Relaxed structures: C2/m CoGe(100) on P63/mmc GaSe(0001)

4 cells of CoGe(100) on 6 of GaSe(0001), with [010] along [11-20]; the film is strained by +1.4% and +0.4% in the plane and −0.9% along its normal. The learned potential PET-MAD placed the film on the substrate, for up to three pairs of terminations. DFT then relaxed up to 6 Å on each side of the interface, with the rest of the substrate held and the rest of the film rigid, and the same atoms of each slab alone.

The interface (48 Co, 36 Ga, 48 Ge and 36 Se atoms), relaxed in r2SCAN+rVV10:
168
Lattice="3.7575 0 0 0 19.5245 0 0 0 51.84" pbc="T T F"
Se 3.757 2.173 6.669
Se 1.878 5.427 6.669
Se 3.757 8.681 6.669
Se 1.878 11.935 6.669
Se 3.757 15.189 6.669
Se 1.878 18.443 6.669
Ga 1.877 1.087 7.832
Ga 3.755 4.341 7.832
Ga 1.877 7.596 7.832
Ga 3.755 10.85 7.832
Ga 1.877 14.104 7.832
Ga 3.755 17.358 7.832
Ga 1.88 1.085 10.273
Ga 0.001 4.339 10.273
Ga 1.88 7.593 10.273
Ga 0.001 10.847 10.273
Ga 1.88 14.101 10.273
Ga 0.001 17.355 10.273
Se 0 2.169 11.434
Se 1.879 5.423 11.434
Se 0 8.678 11.434
Se 1.879 11.932 11.434
Se 0 15.186 11.434
Se 1.879 18.44 11.434
Se 1.879 1.085 14.694
Se 0 4.339 14.694
Se 1.879 7.593 14.694
Se 0 10.847 14.694
Se 1.879 14.101 14.694
Se 0 17.355 14.694
Ga 0 2.169 15.853
Ga 1.879 5.423 15.853
Ga 0 8.678 15.853
Ga 1.879 11.932 15.853
Ga 0 15.186 15.853
Ga 1.879 18.44 15.853
Ga 0 2.169 18.286
Ga 1.879 5.423 18.286
Ga 0 8.678 18.286
Ga 1.879 11.932 18.286
Ga 0 15.186 18.286
Ga 1.879 18.44 18.286
Se 1.879 1.085 19.446
Se 0 4.339 19.446
Se 1.879 7.593 19.446
Se 0 10.847 19.446
Se 1.879 14.101 19.446
Se 0 17.355 19.446
Se 0 2.169 22.705
Se 1.879 5.423 22.705
Se 0 8.678 22.705
Se 1.879 11.932 22.705
Se 0 15.186 22.705
Se 1.879 18.44 22.705
Ga 1.887 1.099 23.844
Ga 1.873 7.58 23.812
Ga 3.75 10.861 23.844
Ga 0.006 17.341 23.813
Ga 3.746 4.344 23.93
Ga 1.892 14.106 23.93
Ga 1.782 7.568 26.21
Ga 0.107 17.328 26.21
Ga 1.975 1.14 26.262
Ga 3.673 10.899 26.262
Ga 3.7 4.339 26.457
Ga 1.949 14.1 26.456
Se 3.664 8.694 27.298
Se 1.982 18.457 27.295
Se 0.118 2.068 27.594
Se 1.774 11.829 27.592
Se 1.754 5.561 27.651
Se 0.14 15.322 27.652
Co 0.839 1.438 29.927
Co 1.044 6.23 29.926
Co 1.085 11.2 29.925
Co 0.88 15.99 29.925
Ge 1.041 8.761 29.973
Ge 0.884 18.523 29.973
Ge 0.937 3.857 30.12
Ge 0.99 13.618 30.12
Co 2.924 7.823 31.1
Co 2.759 17.584 31.099
Ge 2.742 0.593 31.18
Co 2.785 2.965 31.156
Ge 2.878 5.473 31.228
Ge 2.939 10.355 31.178
Co 2.898 12.727 31.156
Ge 2.805 15.234 31.229
Ge 0.999 7.848 32.623
Ge 0.927 17.611 32.623
Ge 0.942 2.955 32.699
Ge 0.984 12.718 32.699
Co 2.822 1.746 33.346
Co 2.84 4.204 33.334
Co 2.858 6.639 33.337
Co 2.871 9.084 33.302
Co 2.861 11.507 33.346
Co 2.844 13.966 33.335
Co 2.826 16.401 33.337
Co 2.813 18.846 33.301
Ge 0.944 0.533 34.079
Ge 0.969 5.442 34.091
Ge 0.982 10.295 34.079
Ge 0.957 15.204 34.091
Ge 2.842 2.964 35.421
Ge 2.842 7.845 35.421
Ge 2.842 12.726 35.421
Ge 2.842 17.607 35.421
Co 2.842 0.529 35.563
Co 2.842 5.411 35.563
Co 2.842 10.292 35.563
Co 2.842 15.173 35.563
Co 0.963 2.034 36.751
Co 0.963 6.915 36.751
Co 0.963 11.796 36.751
Co 0.963 16.677 36.751
Ge 0.963 4.482 36.895
Ge 0.963 9.364 36.895
Ge 0.963 14.245 36.895
Ge 0.963 19.126 36.895
Ge 2.842 1.988 38.189
Ge 2.842 6.87 38.189
Ge 2.842 11.751 38.189
Ge 2.842 16.632 38.189
Co 0.962 0.803 38.981
Co 0.964 3.241 38.978
Co 0.962 5.684 38.981
Co 0.964 8.123 38.978
Co 0.962 10.565 38.981
Co 0.964 13.004 38.978
Co 0.962 15.447 38.981
Co 0.964 17.885 38.978
Ge 2.842 4.496 39.768
Ge 2.842 9.377 39.768
Ge 2.842 14.258 39.768
Ge 2.842 19.139 39.768
Ge 0.963 1.974 41.06
Ge 0.963 6.855 41.06
Ge 0.963 11.736 41.06
Ge 0.963 16.618 41.06
Co 0.962 4.413 41.207
Co 0.962 9.294 41.207
Co 0.962 14.175 41.207
Co 0.962 19.056 41.207
Co 2.843 1.003 42.328
Co 2.843 5.884 42.328
Co 2.843 10.765 42.328
Co 2.843 15.646 42.328
Ge 2.841 3.448 42.479
Ge 2.841 8.329 42.479
Ge 2.841 13.21 42.479
Ge 2.841 18.091 42.479
Ge 0.962 0.936 43.868
Ge 0.962 5.817 43.868
Ge 0.962 10.699 43.868
Ge 0.962 15.58 43.868
Co 2.84 2.211 44.501
Co 2.839 4.609 44.544
Co 2.84 7.093 44.501
Co 2.839 9.49 44.544
Co 2.84 11.974 44.501
Co 2.839 14.371 44.544
Co 2.84 16.855 44.501
Co 2.839 19.252 44.544
Ge 0.962 3.385 45.175
Ge 0.962 8.266 45.175
Ge 0.962 13.147 45.175
Ge 0.962 18.028 45.175

The strained slab of C2/m CoGe(100) alone (48 Co and 48 Ge atoms), relaxed in r2SCAN+rVV10:
96
Lattice="3.7575 0 0 0 19.5245 0 0 0 28.8" pbc="T T F"
Ge 0.969 4.071 6.774
Ge 0.969 8.952 6.774
Ge 0.969 13.833 6.774
Ge 0.969 18.714 6.774
Co 0.969 1.628 7.155
Co 0.969 6.509 7.155
Co 0.969 11.39 7.155
Co 0.969 16.271 7.155
Co 2.848 3.055 7.93
Co 2.848 7.936 7.93
Co 2.848 12.817 7.93
Co 2.848 17.698 7.93
Ge 2.848 0.601 8.106
Ge 2.848 5.482 8.106
Ge 2.848 10.363 8.106
Ge 2.848 15.244 8.106
Ge 0.969 2.966 9.438
Ge 0.969 7.848 9.438
Ge 0.969 12.729 9.439
Ge 0.969 17.61 9.438
Co 2.848 1.779 10.185
Co 2.848 4.206 10.184
Co 2.848 6.66 10.185
Co 2.848 9.087 10.184
Co 2.848 11.541 10.185
Co 2.848 13.968 10.184
Co 2.848 16.422 10.185
Co 2.848 18.849 10.184
Ge 0.969 0.575 10.953
Ge 0.969 5.456 10.953
Ge 0.969 10.338 10.953
Ge 0.969 15.218 10.953
Ge 2.848 2.975 12.275
Ge 2.848 7.856 12.275
Ge 2.848 12.737 12.275
Ge 2.848 17.618 12.275
Co 2.848 0.54 12.417
Co 2.848 5.422 12.417
Co 2.848 10.303 12.417
Co 2.848 15.184 12.417
Co 0.969 2.045 13.605
Co 0.969 6.926 13.605
Co 0.969 11.807 13.605
Co 0.969 16.688 13.605
Ge 0.969 4.493 13.749
Ge 0.969 9.374 13.749
Ge 0.969 14.256 13.749
Ge 0.969 19.137 13.749
Ge 2.848 1.999 15.043
Ge 2.848 6.88 15.043
Ge 2.848 11.762 15.043
Ge 2.848 16.643 15.043
Co 0.968 0.814 15.835
Co 0.97 3.252 15.832
Co 0.968 5.695 15.835
Co 0.97 8.134 15.832
Co 0.968 10.576 15.835
Co 0.97 13.015 15.832
Co 0.968 15.457 15.835
Co 0.97 17.896 15.832
Ge 2.848 4.507 16.622
Ge 2.848 9.388 16.622
Ge 2.848 14.269 16.622
Ge 2.848 19.15 16.622
Ge 0.969 1.985 17.914
Ge 0.969 6.866 17.914
Ge 0.969 11.748 17.914
Ge 0.969 16.629 17.914
Co 0.968 4.424 18.061
Co 0.968 9.305 18.061
Co 0.968 14.186 18.061
Co 0.968 19.067 18.061
Co 2.849 1.014 19.182
Co 2.849 5.895 19.182
Co 2.849 10.776 19.182
Co 2.849 15.657 19.182
Ge 2.847 3.459 19.333
Ge 2.847 8.34 19.333
Ge 2.847 13.221 19.333
Ge 2.847 18.102 19.333
Ge 0.967 0.947 20.722
Ge 0.967 5.829 20.722
Ge 0.967 10.71 20.722
Ge 0.967 15.591 20.722
Co 2.846 2.222 21.355
Co 2.845 4.62 21.398
Co 2.846 7.104 21.355
Co 2.845 9.501 21.398
Co 2.846 11.985 21.355
Co 2.845 14.382 21.398
Co 2.846 16.866 21.355
Co 2.845 19.263 21.398
Ge 0.968 3.396 22.029
Ge 0.968 8.277 22.029
Ge 0.968 13.158 22.029
Ge 0.968 18.039 22.029

The interface (48 Co, 36 Ga, 48 Ge and 36 Se atoms), relaxed in r2SCAN+rVV10:
168
Lattice="3.7575 0 0 0 19.5245 0 0 0 51.84" pbc="T T F"
Se 3.757 2.173 6.638
Se 1.878 5.427 6.638
Se 3.757 8.681 6.638
Se 1.878 11.935 6.638
Se 3.757 15.189 6.638
Se 1.878 18.443 6.638
Ga 1.877 1.087 7.802
Ga 3.755 4.341 7.802
Ga 1.877 7.596 7.802
Ga 3.755 10.85 7.802
Ga 1.877 14.104 7.802
Ga 3.755 17.358 7.802
Ga 1.88 1.085 10.242
Ga 0.001 4.339 10.242
Ga 1.88 7.593 10.242
Ga 0.001 10.847 10.242
Ga 1.88 14.101 10.242
Ga 0.001 17.355 10.242
Se 0 2.169 11.404
Se 1.879 5.423 11.404
Se 0 8.678 11.404
Se 1.879 11.932 11.404
Se 0 15.186 11.404
Se 1.879 18.44 11.404
Se 1.879 1.085 14.663
Se 0 4.339 14.663
Se 1.879 7.593 14.663
Se 0 10.847 14.663
Se 1.879 14.101 14.663
Se 0 17.355 14.663
Ga 0 2.169 15.823
Ga 1.879 5.423 15.823
Ga 0 8.678 15.823
Ga 1.879 11.932 15.823
Ga 0 15.186 15.823
Ga 1.879 18.44 15.823
Ga 0 2.169 18.256
Ga 1.879 5.423 18.256
Ga 0 8.678 18.256
Ga 1.879 11.932 18.256
Ga 0 15.186 18.256
Ga 1.879 18.44 18.256
Se 1.879 1.085 19.415
Se 0 4.339 19.415
Se 1.879 7.593 19.415
Se 0 10.847 19.415
Se 1.879 14.101 19.415
Se 0 17.355 19.415
Se 0 2.169 22.675
Se 1.879 5.423 22.675
Se 0 8.678 22.675
Se 1.879 11.932 22.675
Se 0 15.186 22.675
Se 1.879 18.44 22.675
Ga 1.879 1.079 23.79
Ga 0 4.343 23.801
Ga 0 10.823 23.807
Ga 1.879 7.608 23.872
Ga 1.879 14.128 23.862
Ga 0 17.347 23.857
Ga 1.88 1.085 26.181
Ga 0.001 4.352 26.204
Ga 0.003 10.715 26.226
Ga 1.881 14.217 26.339
Ga 0.002 17.311 26.317
Ga 1.881 7.617 26.352
Se 1.881 11.923 27.213
Se 0.001 2.17 27.315
Se 1.88 5.388 27.395
Se 1.88 18.47 27.402
Se 0.003 8.668 27.662
Se 0.003 15.181 27.687
Ge 1.884 11.859 29.922
Ge 1.884 6.931 30.046
Co 0.005 8.277 30.043
Ge 1.884 16.866 30.038
Co 0.005 15.513 30.095
Ge 1.884 2.112 30.239
Co 0.005 13.059 30.5
Co 0.005 10.726 30.575
Co 0.005 5.844 30.737
Co 0.006 0.909 30.767
Co 0.006 3.34 30.759
Co 0.005 17.94 30.762
Ge 1.884 9.421 31.114
Ge 1.884 14.328 31.065
Ge 1.884 4.567 31.404
Ge 1.884 19.15 31.429
Co 0.006 9.463 32.641
Ge 0.006 11.955 32.617
Co 0.006 14.418 32.552
Ge 0.006 7.098 32.654
Ge 0.006 16.746 32.718
Ge 0.006 2.132 32.771
Co 0.006 4.608 32.935
Co 0.006 19.238 32.961
Co 1.885 3.144 33.91
Co 1.884 8.041 33.923
Co 1.884 12.889 33.913
Co 1.885 17.746 33.897
Ge 1.885 10.432 34.042
Ge 1.885 15.277 34.039
Ge 1.885 0.692 34.143
Ge 1.885 5.605 34.122
Ge 0.006 3.194 35.378
Ge 0.006 8.075 35.378
Ge 0.006 12.956 35.378
Ge 0.006 17.837 35.378
Co 1.885 1.941 36.167
Co 1.883 4.379 36.17
Co 1.885 6.822 36.167
Co 1.883 9.261 36.17
Co 1.885 11.703 36.167
Co 1.883 14.142 36.17
Co 1.885 16.584 36.167
Co 1.883 19.023 36.17
Ge 0.005 0.687 36.957
Ge 0.005 5.568 36.957
Ge 0.005 10.449 36.957
Ge 0.005 15.33 36.957
Ge 1.885 3.183 38.254
Ge 1.885 8.065 38.254
Ge 1.885 12.946 38.254
Ge 1.885 17.827 38.254
Co 1.884 0.736 38.395
Co 1.884 5.617 38.395
Co 1.884 10.499 38.395
Co 1.884 15.38 38.395
Co 0.005 4.113 39.584
Co 0.005 8.994 39.584
Co 0.005 13.876 39.584
Co 0.005 18.757 39.584
Ge 0.005 1.665 39.728
Ge 0.005 6.546 39.728
Ge 0.005 11.427 39.728
Ge 0.005 16.308 39.728
Ge 1.883 4.153 41.03
Ge 1.883 9.034 41.03
Ge 1.883 13.915 41.03
Ge 1.883 18.797 41.03
Co 0.003 0.469 41.811
Co 0.005 2.91 41.797
Co 0.003 5.35 41.811
Co 0.005 7.792 41.797
Co 0.003 10.232 41.811
Co 0.005 12.673 41.797
Co 0.003 15.113 41.811
Co 0.005 17.554 41.797
Ge 1.883 1.655 42.582
Ge 1.883 6.536 42.582
Ge 1.883 11.418 42.582
Ge 1.883 16.299 42.582
Ge 0.003 4.189 43.903
Ge 0.003 9.07 43.903
Ge 0.003 13.951 43.903
Ge 0.003 18.833 43.903
Co 0.002 1.76 44.045
Co 0.002 6.642 44.045
Co 0.002 11.523 44.045
Co 0.002 16.404 44.045
Co 1.882 0.294 44.943
Co 1.882 5.175 44.943
Co 1.882 10.056 44.943
Co 1.882 14.937 44.943
Ge 1.882 2.756 45.229
Ge 1.882 7.637 45.229
Ge 1.882 12.519 45.229
Ge 1.882 17.4 45.229

The strained slab of C2/m CoGe(100) alone (48 Co and 48 Ge atoms), relaxed in r2SCAN+rVV10:
96
Lattice="3.7575 0 0 0 19.5245 0 0 0 28.8" pbc="T T F"
Ge 1.886 2.149 6.791
Ge 1.886 7.031 6.791
Ge 1.886 11.912 6.791
Ge 1.886 16.793 6.791
Co 0.008 0.978 7.396
Co 0.008 3.364 7.366
Co 0.008 5.859 7.396
Co 0.008 8.245 7.366
Co 0.008 10.741 7.396
Co 0.008 13.126 7.366
Co 0.008 15.622 7.396
Co 0.008 18.007 7.366
Ge 1.886 4.591 8.007
Ge 1.886 9.472 8.007
Ge 1.886 14.353 8.007
Ge 1.886 19.234 8.007
Ge 0.008 2.188 9.445
Ge 0.008 7.07 9.445
Ge 0.008 11.951 9.445
Ge 0.008 16.832 9.445
Co 0.008 4.618 9.538
Co 0.008 9.499 9.538
Co 0.008 14.38 9.538
Co 0.008 19.261 9.538
Co 1.887 3.143 10.732
Co 1.887 8.025 10.732
Co 1.887 12.906 10.732
Co 1.887 17.787 10.732
Ge 1.887 0.685 10.879
Ge 1.887 5.566 10.879
Ge 1.887 10.447 10.879
Ge 1.887 15.329 10.879
Ge 0.008 3.194 12.178
Ge 0.008 8.075 12.178
Ge 0.008 12.956 12.178
Ge 0.008 17.837 12.178
Co 1.888 1.941 12.967
Co 1.886 4.379 12.97
Co 1.888 6.822 12.967
Co 1.886 9.261 12.97
Co 1.888 11.703 12.967
Co 1.886 14.142 12.97
Co 1.888 16.584 12.967
Co 1.886 19.023 12.97
Ge 0.008 0.687 13.757
Ge 0.008 5.568 13.757
Ge 0.008 10.449 13.757
Ge 0.008 15.33 13.757
Ge 1.887 3.183 15.054
Ge 1.887 8.065 15.054
Ge 1.887 12.946 15.054
Ge 1.887 17.827 15.054
Co 1.887 0.736 15.196
Co 1.887 5.617 15.196
Co 1.887 10.499 15.196
Co 1.887 15.38 15.196
Co 0.008 4.113 16.384
Co 0.008 8.994 16.384
Co 0.008 13.876 16.384
Co 0.008 18.757 16.384
Ge 0.008 1.665 16.529
Ge 0.008 6.546 16.529
Ge 0.008 11.427 16.529
Ge 0.008 16.308 16.529
Ge 1.885 4.153 17.83
Ge 1.885 9.034 17.83
Ge 1.885 13.915 17.83
Ge 1.885 18.797 17.83
Co 0.005 0.469 18.611
Co 0.007 2.91 18.598
Co 0.005 5.35 18.611
Co 0.007 7.792 18.598
Co 0.005 10.232 18.611
Co 0.007 12.673 18.598
Co 0.005 15.113 18.611
Co 0.007 17.554 18.598
Ge 1.885 1.655 19.382
Ge 1.885 6.536 19.382
Ge 1.885 11.418 19.382
Ge 1.885 16.299 19.382
Ge 0.005 4.189 20.703
Ge 0.005 9.07 20.703
Ge 0.005 13.951 20.703
Ge 0.005 18.833 20.703
Co 0.004 1.76 20.845
Co 0.004 6.642 20.845
Co 0.004 11.523 20.845
Co 0.004 16.404 20.845
Co 1.884 0.294 21.743
Co 1.884 5.175 21.743
Co 1.884 10.056 21.743
Co 1.884 14.937 21.743
Ge 1.884 2.756 22.029
Ge 1.884 7.637 22.029
Ge 1.884 12.519 22.029
Ge 1.884 17.4 22.029
